Relaxed structures: RbSnCl2I

One point defect at a time was put into RbSnCl2I: Cl vacancy; Rb interstitial; He interstitial. The perfect cell has 30 atoms. Its lattice was held, and the atoms relaxed.

RbSnCl2I (P-1), relaxed in HSE06:
{"group": "P-1", "cell": {"a": 6.363, "b": 7.245, "c": 8.711, "alpha": 90.0, "beta": 77.07, "gamma": 90.0}, "sites": [["Cl", "2i", 0.2938, 0.0013, 0.3355], ["Cl", "2i", 0.2938, 0.499, 0.3357], ["I", "2i", 0.1678, 0.75, 0.8801], ["Rb", "2i", 0.1803, 0.25, 0.6735], ["Sn", "2i", 0.3579, 0.2502, 0.1339]]}

RbSnCl2I (P-1), relaxed in PBEsol:
{"group": "P-1", "cell": {"a": 6.21, "b": 6.998, "c": 8.337, "alpha": 90.0, "beta": 78.26, "gamma": 90.0}, "sites": [["Cl", "2i", 0.2911, 0.4941, 0.3289], ["Cl", "2i", 0.2912, 0.005, 0.328], ["I", "2i", 0.1656, 0.25, 0.8887], ["Rb", "2i", 0.1902, 0.7503, 0.6683], ["Sn", "2i", 0.342, 0.749, 0.1161]]}

A neutral Cl vacancy in RbSnCl2I (P-1), 30-atom cell, spin-polarized, relaxed in HSE06:
29
Lattice="6.3604 7.2446 0.1702 2.1753 -7.2446 -8.4349 -4.1851 7.2446 -8.6051" pbc="T T T"
Rb -1.493 1.858 -14.352
Cl 1.677 3.61 -14.279
Cl 1.566 -0.052 -13.95
Cl 1.874 7.209 -13.941
Cl -1.601 3.531 -11.429
Cl 4.7 3.721 -11.285
Rb 1.44 5.2 -11.297
Rb 2.043 -1.938 -11.24
Cl 4.835 0.085 -11.168
I 1.283 1.517 -9.739
Sn -1.393 8.947 -9.594
I 1.361 -5.286 -9.464
Sn 4.745 1.962 -9.512
I 1.517 8.801 -9.52
Sn -1.319 2.663 -9.078
I 2.912 5.156 -7.533
I 2.892 12.651 -7.46
Sn -0.456 5.398 -7.44
I 2.929 -1.614 -7.269
Sn 5.901 5.431 -7.282
Sn 5.922 -1.668 -7.213
Cl -0.629 -0.005 -5.753
Cl -0.394 3.628 -5.668
Rb 2.377 8.931 -5.664
Rb 2.613 1.851 -5.588
Cl 5.959 3.64 -5.545
Cl 2.624 -0.026 -2.784
Cl 2.83 3.587 -2.651
Rb 5.95 5.436 -2.694

A neutral Cl vacancy in RbSnCl2I (P-1), 30-atom cell, spin-polarized, relaxed in PBEsol:
29
Lattice="6.2051 6.9983 0.2449 2.0173 -6.9983 -8.0895 -4.1878 6.9983 -8.3344" pbc="T T T"
Cl 1.445 3.445 -14.028
Rb -1.654 1.76 -13.814
Cl 1.637 7.02 -13.428
Cl 1.373 0.027 -13.334
Cl -1.778 3.413 -11.052
Rb 1.236 4.926 -10.99
Rb 1.846 -1.95 -10.757
Cl 4.439 3.623 -10.759
Cl 4.571 0.006 -10.654
I 1.114 1.416 -9.409
I 1.471 8.396 -9.056
I 1.204 -5.157 -8.969
Sn 4.367 1.868 -8.967
Sn -1.452 8.485 -8.982
Sn -1.454 2.681 -8.655
I 2.698 4.854 -7.345
Sn -0.385 5.368 -7.262
I 2.682 12.203 -7.217
Sn 5.748 -1.47 -7.1
Sn 5.777 5.262 -7.075
I 2.684 -1.5 -6.936
Cl -0.741 0.087 -5.65
Cl -0.44 3.525 -5.518
Rb 2.305 8.668 -5.384
Cl 5.711 3.509 -5.29
Rb 2.556 1.841 -5.195
Cl 2.554 -0.101 -2.583
Rb 5.743 5.327 -2.558
Cl 2.764 3.491 -2.198

A neutral Cl vacancy in RbSnCl2I (P-1), 30-atom cell, spin-polarized, relaxed in r2SCAN:
29
Lattice="6.3356 7.1598 0.1885 2.1333 -7.1598 -8.0898 -4.2023 7.1598 -8.2783" pbc="T T T"
Rb -1.549 1.782 -13.805
Cl 1.622 3.536 -13.732
Cl 1.732 7.169 -13.469
Cl 1.52 -0.026 -13.409
Cl -1.639 3.507 -11.011
Cl 4.694 3.717 -10.769
Rb 1.383 5.177 -10.83
Rb 1.955 -1.9 -10.711
Cl 4.756 0.054 -10.657
I 1.327 1.575 -9.368
I 1.388 -5.316 -9.151
I 1.52 8.772 -9.226
Sn -1.396 8.836 -9.12
Sn 4.754 1.941 -9.008
Sn -1.353 2.524 -8.708
Sn -0.529 5.299 -7.203
I 2.82 5.212 -7.15
Sn 5.813 5.4 -7.068
Sn 5.827 -1.679 -7.028
I 2.804 12.491 -7.03
I 2.841 -1.682 -6.933
Cl -0.597 0.046 -5.548
Rb 2.599 1.825 -5.385
Cl -0.406 3.57 -5.389
Cl 5.88 3.582 -5.356
Rb 2.386 8.841 -5.439
Cl 2.611 -0.064 -2.63
Cl 2.763 3.573 -2.498
Rb 5.897 5.361 -2.529

A neutral Rb interstitial in RbSnCl2I (P-1), 30-atom cell, spin-polarized, relaxed in HSE06:
31
Lattice="6.3604 7.2446 0.1702 2.1753 -7.2446 -8.4349 -4.1851 7.2446 -8.6051" pbc="T T T"
Sn 1.732 4.926 -16.178
Rb -1.884 1.051 -14.178
Cl 1.33 3.539 -14.098
Cl 1.448 7.118 -13.895
Rb 1.745 -2.03 -11.445
Cl 4.881 0.126 -11.321
Cl -2.259 3.23 -11.338
Cl 4.911 3.647 -11.346
Rb 2.228 5.58 -11.157
Cl 5.083 7.122 -10.822
Sn 4.742 1.876 -9.553
I 1.23 2.451 -9.57
Sn -1.646 1.8 -9.4
I 1.296 -5.291 -9.282
I 1.273 8.581 -9.21
I 3.148 -1.35 -8.133
Sn -0.306 5.37 -7.462
I 3.067 12.282 -7.526
Sn 6.14 5.403 -7.359
I 3.188 5.541 -7.007
Cl 0.174 -0.053 -5.833
Cl -0.205 3.536 -5.772
Cl -0.629 7.128 -5.68
Rb 2.229 9.063 -5.64
Rb 3.027 2.064 -5.461
Cl 6.409 3.712 -5.54
Rb 2.965 -1.854 -4.709
Cl 2.949 3.825 -2.731
Cl 2.309 0.307 -2.602
Rb 5.766 5.841 -2.62
Sn 2.692 2.317 -0.733

A neutral Rb interstitial in RbSnCl2I (P-1), 30-atom cell, spin-polarized, relaxed in PBEsol:
31
Lattice="6.2051 6.9983 0.2449 2.0173 -6.9983 -8.0895 -4.1878 6.9983 -8.3344" pbc="T T T"
Sn 1.609 4.889 -15.549
Rb -1.876 1.038 -13.584
Cl 1.251 6.885 -13.575
Cl 1.265 3.452 -13.469
Rb 1.557 -1.943 -11.07
Cl -2.278 3.127 -10.877
Cl 4.641 0.092 -10.805
Cl 4.67 3.565 -10.787
Rb 1.999 5.388 -10.741
Cl 4.832 6.823 -10.195
I 1.153 2.313 -9.115
Sn 4.457 1.795 -8.991
I 1.221 -5.086 -8.825
Sn -1.779 1.755 -8.849
I 1.168 8.34 -8.842
I 2.888 -1.281 -7.862
Sn -0.293 5.219 -7.365
I 2.832 11.928 -7.284
Sn 5.95 5.081 -7.116
I 2.93 5.33 -6.771
Cl 0 -0.046 -5.684
Cl -0.385 3.368 -5.658
Cl -0.664 6.959 -5.559
Rb 2.207 8.788 -5.369
Rb 2.691 1.967 -5.317
Cl 6.195 3.514 -5.165
Rb 2.804 -1.814 -4.542
Cl 2.717 3.702 -2.638
Rb 5.57 5.562 -2.472
Cl 2.294 0.229 -2.378
Sn 2.515 2.286 -0.57

A neutral Rb interstitial in RbSnCl2I (P-1), 30-atom cell, spin-polarized, relaxed in r2SCAN:
31
Lattice="6.3356 7.1598 0.1885 2.1333 -7.1598 -8.0898 -4.2023 7.1598 -8.2783" pbc="T T T"
Sn 1.648 5.018 -15.544
Rb -1.891 1.201 -13.589
Cl 1.349 3.59 -13.447
Cl 1.358 7.105 -13.424
Rb 1.64 -1.992 -11.08
Cl 4.847 3.596 -10.78
Cl -2.027 3.31 -10.675
Rb 2.101 5.458 -10.666
Cl 4.973 6.996 -10.421
I 1.348 2.156 -9.232
Sn 4.793 1.787 -9.013
I 1.348 8.669 -9.018
I 1.378 -5.237 -8.935
Sn -1.525 1.654 -8.877
I 3.012 -1.379 -7.842
Sn -0.473 5.393 -7.397
Sn 6.024 5.29 -7.07
I 2.9 12.299 -7.087
I 3.061 5.446 -6.748
Cl -0.325 3.505 -5.741
Cl 0.049 -0.044 -5.571
Cl -0.602 7.148 -5.601
Rb 2.824 1.971 -5.363
Rb 2.274 8.978 -5.423
Cl 6.316 3.642 -5.2
Rb 2.905 -1.81 -4.509
Cl 2.748 3.718 -2.668
Cl 2.775 7.233 -2.73
Rb 5.728 5.58 -2.421
Cl 2.338 0.183 -2.316
Sn 2.715 2.306 -0.577

A neutral He interstitial in RbSnCl2I (P-1), 30-atom cell, relaxed in HSE06:
31
Lattice="6.3604 7.2446 0.1702 2.1753 -7.2446 -8.4349 -4.1851 7.2446 -8.6051" pbc="T T T"
Sn 1.837 5.45 -15.856
Rb -1.557 1.818 -14.219
Cl 1.761 3.641 -14.148
Cl 1.768 7.242 -14.131
He -0.495 5.427 -13.065
Rb 1.738 -1.813 -11.274
Cl -1.738 3.55 -11.276
Cl 4.783 0.016 -11.249
Cl 4.774 3.601 -11.234
Rb 1.848 5.423 -11.216
Cl 4.783 7.215 -11.212
Sn -1.659 1.721 -9.61
Sn 4.708 1.797 -9.516
I 1.33 1.857 -9.499
I 1.327 -5.413 -9.424
I 1.324 8.985 -9.437
I 3.037 -1.772 -7.615
Sn -0.357 5.439 -7.39
I 3.024 5.403 -7.383
I 3.012 12.687 -7.373
Sn 6.018 5.423 -7.21
Cl -0.364 -0.018 -5.667
Cl -0.393 3.626 -5.681
Cl -0.386 7.238 -5.668
Rb 2.62 9.058 -5.666
Rb 2.618 1.8 -5.625
Cl 6.018 3.64 -5.478
Cl 2.623 3.645 -2.79
Cl 2.458 0.072 -2.676
Rb 5.87 5.439 -2.605
Sn 2.516 1.906 -1.012

A neutral He interstitial in RbSnCl2I (P-1), 30-atom cell, relaxed in PBEsol:
31
Lattice="6.2051 6.9983 0.2449 2.0173 -6.9983 -8.0895 -4.1878 6.9983 -8.3344" pbc="T T T"
Sn 1.725 5.261 -15.345
Rb -1.642 1.783 -13.648
Cl 1.556 3.473 -13.616
Cl 1.547 7.045 -13.615
He -0.72 5.24 -12.683
Rb 1.487 -1.771 -10.894
Cl -1.804 3.494 -10.764
Rb 1.558 5.244 -10.8
Cl 4.504 -0.037 -10.729
Cl 4.484 3.524 -10.666
Cl 4.476 6.933 -10.694
Sn -1.855 1.633 -9.118
I 1.197 1.755 -9.069
I 1.192 -5.25 -8.995
Sn 4.349 1.706 -8.961
I 1.195 8.735 -8.986
I 2.864 -1.738 -7.403
Sn -0.321 5.271 -7.264
I 2.843 5.237 -7.131
I 2.832 12.279 -7.052
Sn 5.904 5.236 -7.008
Cl -0.425 3.448 -5.562
Cl -0.373 0.021 -5.514
Cl -0.419 7.046 -5.514
Rb 2.55 1.709 -5.351
Rb 2.53 8.768 -5.364
Cl 5.831 3.474 -5.25
Cl 2.487 3.553 -2.648
Rb 5.682 5.259 -2.465
Cl 2.4 0.01 -2.441
Sn 2.323 1.884 -0.807

A neutral He interstitial in RbSnCl2I (P-1), 30-atom cell, relaxed in r2SCAN:
31
Lattice="6.3356 7.1598 0.1885 2.1333 -7.1598 -8.0898 -4.2023 7.1598 -8.2783" pbc="T T T"
Sn 1.742 5.383 -15.308
Rb -1.581 1.831 -13.675
Cl 1.699 3.569 -13.6
Cl 1.699 7.19 -13.597
He -0.427 5.363 -12.495
Rb 1.64 -1.797 -10.825
Cl -1.756 3.553 -10.775
Cl 4.706 -0.015 -10.735
Cl 4.715 3.591 -10.716
Rb 1.79 5.371 -10.735
Cl 4.722 7.115 -10.724
I 1.334 1.826 -9.171
I 1.331 -5.364 -9.105
Sn -1.66 1.7 -9.13
I 1.328 8.904 -9.118
Sn 4.676 1.774 -9.006
I 2.935 -1.764 -7.26
Sn -0.423 5.377 -7.221
I 2.921 5.346 -7.007
Sn 5.929 5.362 -6.999
I 2.912 12.541 -7.006
Cl -0.392 0.008 -5.472
Cl -0.43 3.548 -5.524
Cl -0.424 7.187 -5.505
Rb 2.605 1.754 -5.416
Rb 2.601 8.95 -5.438
Cl 5.957 3.565 -5.279
Cl 2.584 3.62 -2.652
Cl 2.456 0.028 -2.509
Rb 5.82 5.368 -2.462
Sn 2.526 1.885 -0.866
